Relaxed surfaces of V4Nb2O9 (P3c1)

Miller indices refer to the conventional cell with roughly a = 5.2 Å, c = 14.1 Å. A slab's termination, or an adsorbate's site, needn't be the most stable one. Unless it was free, the lattice is the bulk crystal's, which may come from another functional.

A (0001) slab (4 Nb, 18 O and 8 V atoms), relaxed in r2SCAN with the first 12 atoms held:
30
Lattice="5.1281 0 0 -2.564 4.441 0 0 0 28.6797" pbc="T T F"
Nb 2.564 1.48 11.894
O 1.767 0.097 13.16
O 4.161 1.481 13.16
O 1.765 2.863 13.16
V 0 2.961 14.145
V 0 0 14.16
V 2.564 1.48 14.52
O 0.72 1.493 15.513
O -1.631 3.071 15.513
O 0.912 4.318 15.513
V 0 0 16.793
Nb 0 2.961 16.863
V 2.564 1.48 7.983
O -0.776 1.497 8.571
O 1.656 3.021 8.571
O -0.88 4.365 8.571
V 0 0 9.718
Nb 0 2.961 9.674
O 3.368 0.017 10.792
O 0.895 1.516 10.792
O 3.429 2.908 10.792
O 1.763 0.011 18.021
O 4.237 1.521 18.021
O 1.692 2.909 18.021
Nb 2.564 1.48 19.27
V 0 2.961 19.347
O 3.36 0.046 20.367
O 0.924 1.508 20.367
O 3.408 2.886 20.367
V 0 0 21.073

A (11-20) slab (16 Nb, 72 O and 32 V atoms), relaxed in r2SCAN:
120
Lattice="8.8821 0 0 0 14.2594 0 0 0 24.4063" pbc="T T F"
O 1.565 10.351 7.348
O 1.419 6.388 7.382
O 4.331 1.181 7.494
O 7.491 1.158 7.512
O 1.466 1.196 7.653
O 4.547 6.015 7.716
O 7.246 6.015 7.706
O 4.498 10.693 7.672
O 7.352 10.776 7.673
V 5.923 0.437 8.202
Nb 2.927 2.396 8.345
V 8.85 6.852 8.324
V 2.905 6.964 8.293
V 2.985 14.08 8.323
V 8.856 14.116 8.31
V 8.82 2.386 8.376
V 0.023 9.674 8.39
Nb 2.957 9.816 8.404
V 5.889 7.423 8.497
Nb 5.876 4.878 8.595
Nb 6 11.574 8.585
O 4.648 13.14 8.917
O 4.438 3.571 8.99
O 7.202 13.162 9.014
O 7.295 3.536 9.053
O 1.524 8.379 9.145
O 1.432 3.624 9.165
O 7.564 8.341 9.31
O 1.481 13.013 9.278
O 4.293 8.388 9.368
O 3.073 1.129 9.93
O 8.762 1.134 9.948
O 5.936 1.151 10.092
O 0.118 6.07 10.12
O 2.875 6.054 10.064
O 5.925 6.082 10.086
O 2.922 10.698 10.137
O 0.082 10.593 10.188
O 5.947 10.646 10.205
V 4.479 2.462 10.767
Nb 7.398 2.545 10.832
Nb 1.539 4.67 10.82
V 4.494 14.021 10.834
V 1.474 0.161 10.853
V 1.517 7.349 10.95
V 7.364 14.066 10.868
V 4.395 7.053 10.995
V 7.46 7.055 11.006
Nb 1.452 11.828 10.97
V 4.385 9.617 11.07
Nb 7.487 9.555 11.054
O 2.913 3.509 11.632
O 0.029 3.57 11.576
O 5.95 3.589 11.714
O 0.057 13.099 11.683
O 2.881 13.11 11.676
O 5.897 8.333 11.759
O 5.928 13.066 11.903
O 3.037 8.341 11.95
O 8.856 8.306 12.003
O 4.414 1.176 12.403
O 7.478 1.211 12.457
O 1.487 5.936 12.504
O 1.455 1.203 12.647
O 4.498 5.969 12.724
O 7.322 5.98 12.731
O 1.509 10.719 12.693
O 7.354 10.639 12.775
O 4.47 10.699 12.831
V 8.826 2.488 13.337
Nb 3.045 2.425 13.353
Nb 5.893 4.698 13.436
V 3.018 14.185 13.401
V 8.836 14.183 13.412
V 5.958 0.219 13.457
V 2.922 6.936 13.538
V 0.053 6.892 13.572
V 5.914 7.291 13.554
V 0.037 9.591 13.639
Nb 2.957 9.675 13.575
Nb 5.979 11.8 13.587
O 1.506 3.516 14.202
O 4.523 3.463 14.219
O 7.362 3.568 14.27
O 1.495 8.281 14.315
O 1.484 13.212 14.321
O 4.559 13.2 14.287
O 7.316 13.184 14.343
O 4.321 8.264 14.459
O 7.514 8.259 14.477
O 8.734 1.258 15.039
O 3.123 1.211 15.097
O 5.921 5.883 15.128
O 5.872 10.754 15.242
O 5.964 1.249 15.262
O 2.76 6.032 15.393
O 2.854 10.665 15.354
O 8.879 10.701 15.416
O 0.207 6.01 15.49
Nb 1.559 4.444 15.822
Nb 1.435 12.008 15.812
V 1.447 0.293 15.91
V 4.463 2.544 16.017
Nb 7.398 2.686 16.003
V 4.379 9.515 16.031
V 4.415 6.986 16.097
V 7.425 6.95 16.083
Nb 7.368 9.525 16.061
V 4.409 13.982 16.083
V 7.346 14.094 16.114
V 1.482 7.567 16.204
O 0.056 3.564 16.735
O 2.911 3.647 16.734
O 0.105 13.145 16.691
O 2.805 13.145 16.701
O 5.907 8.326 16.754
O 3.049 8.288 16.895
O 8.772 8.311 16.913
O 5.86 13.517 17.025
O 6.006 3.222 17.059

A (01-12) slab (12 Nb, 54 O and 24 V atoms), relaxed in r2SCAN with the first 30 atoms held:
90
Lattice="5.1281 0 0 0 16.7994 0 0 0 25.3383" pbc="T T F"
V 2.564 0.641 11.16
V 0 9.04 11.16
O 1.844 2.579 11.682
O 0.79 5.356 11.679
O 0.72 10.978 11.682
O 1.774 13.756 11.679
O 1.765 8.256 11.763
O 0.799 16.656 11.763
V 0 1.742 12.218
V 2.564 10.142 12.218
V 2.564 4.454 12.272
V 0 12.854 12.272
O 3.531 0.587 12.936
O 4.161 8.987 12.936
O 3.428 6.189 13.017
O 4.264 14.589 13.017
O 4.217 3.433 13.053
O 3.476 11.833 13.053
Nb 0 5.296 13.492
Nb 2.564 13.696 13.492
Nb 2.564 7.912 13.606
Nb 0 16.312 13.606
V 2.564 2.219 13.664
V 0 10.619 13.664
O 0.798 1.319 14.111
O 1.631 4.092 14.111
O 1.767 9.719 14.111
O 0.933 12.492 14.111
O 0.91 6.913 14.179
O 1.654 15.313 14.179
V 2.667 6.747 7.549
V 5.024 15.145 7.55
O 4.508 0.199 7.917
O 3.185 8.599 7.917
O 3.435 2.922 8.005
O 4.277 5.931 8.041
O 4.257 11.322 8.005
O 3.413 14.331 8.04
V 4.943 7.815 8.544
V 2.75 16.214 8.544
V 0.017 2.043 8.558
V 2.547 10.443 8.558
O 0.865 3.869 9.148
O 1.511 6.689 9.098
O 1.699 12.269 9.148
O 1.053 15.089 9.098
O 1.682 1.045 9.285
O 0.882 9.445 9.285
Nb 2.552 2.935 9.589
Nb 0.012 11.335 9.589
Nb 5.076 5.514 9.822
Nb 2.617 13.914 9.822
V 2.564 8.262 9.91
V 0.001 16.661 9.91
O 4.21 1.741 10.357
O 3.446 4.553 10.409
O 4.331 7.337 10.398
O 3.482 10.141 10.356
O 4.246 12.954 10.409
O 3.362 15.737 10.399
V 0.049 2.995 14.942
V 2.515 11.395 14.942
O 3.397 2.157 15.496
O 4.447 4.914 15.495
O 3.422 7.694 15.451
O 4.296 10.557 15.496
O 3.245 13.313 15.495
O 4.27 16.094 15.451
V 2.569 4.098 16.071
V 0.064 6.782 16.092
V 5.123 12.498 16.071
V 2.5 15.182 16.092
O 1.027 2.9 16.77
O 1.537 11.299 16.77
O 1.626 5.777 16.948
O 0.938 14.176 16.948
O 1.599 0.04 17.051
O 0.965 8.44 17.051
Nb 2.719 1.732 17.221
Nb 2.754 7.46 17.209
Nb 4.973 10.131 17.221
Nb 4.938 15.86 17.209
V 5.068 4.558 17.454
V 2.623 12.958 17.454
O 4.147 6.309 17.818
O 3.545 14.709 17.818
O 3.427 3.393 17.877
O 4.265 11.792 17.877
O 4.144 0.652 17.986
O 3.548 9.052 17.986

A (01-13) slab (16 Nb, 72 O and 32 V atoms, net moment 1.2 μB), relaxed in r2SCAN with the first 45 atoms held:
120
Lattice="5.1281 0 0 -2.564 19.515 0 0 0 28.2894" pbc="T T F"
O 4.329 5.445 11.78
O 1.7 11.901 11.787
V 0 7.383 11.862
Nb 2.564 13.705 12.032
O -1.767 15.575 12.179
O 3.354 2.583 12.258
O 0.912 9.203 12.355
Nb 0 11.116 12.425
V 2.564 17.372 12.659
O 1.597 6.388 12.789
O -0.91 12.835 12.787
O 1.844 19.374 12.797
V 0 1.813 13.014
V 2.564 8.131 13.189
O 3.497 10.055 13.266
O 0.864 3.659 13.409
O 0.799 16.719 13.403
V 0 18.656 13.484
Nb 0 5.464 13.655
O -0.798 7.334 13.801
O 1.774 13.857 13.88
O 1.653 0.962 13.977
Nb 2.564 2.875 14.048
V 0 9.13 14.281
O 3.474 4.594 14.409
O 0.72 11.132 14.419
O -1.597 17.662 14.412
V 0 13.087 14.636
V 2.564 19.404 14.811
O 4.195 1.813 14.888
O 1.765 8.477 15.025
O -0.864 14.933 15.032
V 2.564 10.415 15.107
Nb 0 16.737 15.277
O 0.798 18.607 15.424
O 0.79 5.615 15.503
O 3.476 12.235 15.6
Nb 2.564 14.148 15.67
V 2.564 0.888 15.904
O 1.844 2.891 16.042
O -0.967 9.42 16.034
O 1.654 15.867 16.032
V 2.564 4.845 16.259
V 0 11.163 16.434
O 0.933 13.086 16.511
O 1.705 7.802 7.467
O -1.459 11.704 7.898
V 0.115 3.194 7.96
O 0.63 5.087 7.954
V -0.006 7.036 8.204
O -0.797 8.95 8.399
O 1.827 14.916 8.393
O 1.737 2.486 8.571
V 2.604 13.186 8.582
V 2.397 4.447 8.715
Nb -0.182 10.813 8.884
O 0.904 12.423 8.851
Nb 2.563 8.172 9.012
O 3.443 6.213 9.111
O -1.693 18.989 9.121
V 0.204 14.389 9.289
O 4.079 3.437 9.485
O 1.642 9.839 9.489
O -0.612 16.25 9.615
V 0.006 18.19 9.824
V -0.002 5.151 9.959
O 0.944 7.064 10.02
O 3.419 0.631 10.065
O -1.6 13.667 10.178
V 2.673 15.571 10.179
Nb 2.507 2.386 10.402
O 1.763 4.3 10.614
O -0.897 10.872 10.621
O 1.68 17.366 10.732
Nb 2.539 19.298 10.656
V 2.561 6.133 11.029
O 0.985 14.581 11.123
O 0.882 1.539 11.154
O 3.267 8.115 11.151
V 2.516 10.054 11.398
V 0.012 16.318 11.563
O -0.921 18.273 11.655
O 0.815 0.161 16.638
O 3.392 6.66 16.725
V -0.009 2.142 16.753
Nb 2.567 8.55 17.004
O 1.77 10.409 17.056
O -0.857 16.907 17.133
O 4.227 3.945 17.214
Nb -0.043 5.895 17.263
O 0.902 7.543 17.526
V 2.526 12.216 17.54
O 3.555 1.131 17.702
O 3.241 14.209 17.715
V 2.494 16.156 17.929
V 2.523 2.841 18.102
O 1.619 4.789 18.139
O -0.813 11.533 18.233
Nb 0.113 0.094 18.411
V -0.003 13.533 18.419
O 1.587 17.975 18.533
O 3.841 8.597 18.581
O 0.703 2.02 18.748
Nb -0.217 17.034 18.909
O 0.921 15.354 18.973
V -0.098 3.869 19.104
O -0.538 5.894 19.33
O 1.55 12.495 19.343
V 0.309 7.803 19.44
O -0.987 18.779 19.359
V 2.607 14.258 19.699
O -1.613 16.047 19.732
O 3.33 3.383 19.788
V 2.734 5.339 19.759
Nb -0.16 11.469 20.028
Nb 2.683 8.933 20.051
O 0.86 9.703 20.164
O 1.974 7.138 20.319
O -0.879 13.225 20.329
O 3.525 10.523 20.834

A (0001) slab (12 Nb, 54 O and 24 V atoms), relaxed in r2SCAN with the first 36 atoms held:
90
Lattice="8.8821 0 0 4.441 7.6921 0 0 0 28.6797" pbc="T T F"
Nb 5.921 0 11.894
Nb 1.48 2.564 11.894
Nb 5.921 5.128 11.894
O 4.538 0.798 13.16
O 7.304 0.799 13.16
O 1.481 0.967 13.16
O 2.863 3.363 13.16
O 8.979 3.362 13.16
O 5.922 3.531 13.16
O 4.538 5.926 13.16
O 7.304 5.927 13.16
O 10.363 6.095 13.16
V 2.961 0 14.145
V 7.402 2.564 14.145
V 2.961 5.128 14.145
V 0 0 14.16
V 4.441 2.564 14.16
V 8.882 5.128 14.16
V 5.921 0 14.52
V 1.48 2.564 14.52
V 5.921 5.128 14.52
O 3.071 1.631 15.513
O 8.759 1.653 15.513
O 5.934 1.844 15.513
O 4.318 4.217 15.513
O 7.512 4.195 15.513
O 10.375 4.408 15.513
O 8.759 6.781 15.513
O 11.953 6.759 15.513
O 5.934 6.972 15.513
V 0 0 16.793
V 4.441 2.564 16.793
V 8.882 5.128 16.793
Nb 2.961 0 16.863
Nb 7.402 2.564 16.863
Nb 2.961 5.128 16.863
V 5.921 0 7.699
V 1.48 2.564 7.965
O 4.39 0.878 8.452
O 7.448 0.887 8.452
O 5.948 3.299 8.519
O 10.367 5.927 8.452
O 4.324 6.02 8.519
O 7.493 6.065 8.519
O 1.499 0.786 8.56
O 8.813 3.437 8.56
O 3.011 3.469 8.56
V 5.921 5.128 9.056
Nb 3.048 0.066 9.577
Nb 7.415 2.455 9.577
Nb 11.742 5.171 9.577
V 8.842 0.012 9.655
V 4.451 2.523 9.655
V 8.912 5.157 9.655
O 7.255 4.327 10.599
O 4.561 4.374 10.599
O 5.948 6.683 10.599
O 2.908 1.698 10.787
O 5.976 1.659 10.767
O 8.898 1.76 10.787
O 10.398 4.234 10.787
O 11.771 6.815 10.767
O 8.898 6.91 10.767
O 4.453 0.801 18.018
O 1.521 0.893 18.018
O 7.349 0.871 18.018
O 2.907 3.435 18.018
O 8.895 3.364 18.018
O 5.962 3.456 18.018
O 4.453 5.929 18.018
O 7.349 5.999 18.018
O 10.403 6.02 18.018
V 2.961 0.001 19.343
Nb 5.921 0 19.271
Nb 1.48 2.564 19.269
V 7.403 2.563 19.343
Nb 5.921 5.128 19.27
V 11.842 5.128 19.343
O 5.949 1.641 20.365
O 2.887 1.719 20.367
O 8.927 1.769 20.367
O 10.391 4.205 20.367
O 4.487 4.332 20.365
O 7.328 4.283 20.365
O 5.95 6.768 20.365
O 11.769 6.848 20.365
O 8.928 6.896 20.365
V 0 0 21.072
V 4.44 2.564 21.072
V 8.882 5.127 21.072
